Relaxed crystal structures

Tb2PbN (P63/mmc), relaxed in r2SCAN:
{"group": "P6_3/mmc", "cell": {"a": 3.566, "c": 15.588}, "sites": [["Tb", "4f", "1/3", "2/3", 0.5838], ["Pb", "2c", "1/3", "2/3", 0.25], ["N", "2a", 0, 0, 0]]}

MgHf4N5 (C2/m), relaxed in r2SCAN:
{"group": "C2/m", "cell": {"a": 10.545, "b": 3.177, "c": 7.786, "beta": 119.57}, "sites": [["Mg", "2a", 0, 0, 0], ["Hf", "4i", 0.2025, 0, 0.8007], ["Hf", "4i", 0.4028, 0, 0.6039], ["N", "2c", 0, 0, 0.5], ["N", "4i", 0.1968, 0, 0.2962], ["N", "4i", 0.3977, 0, 0.0979]]}
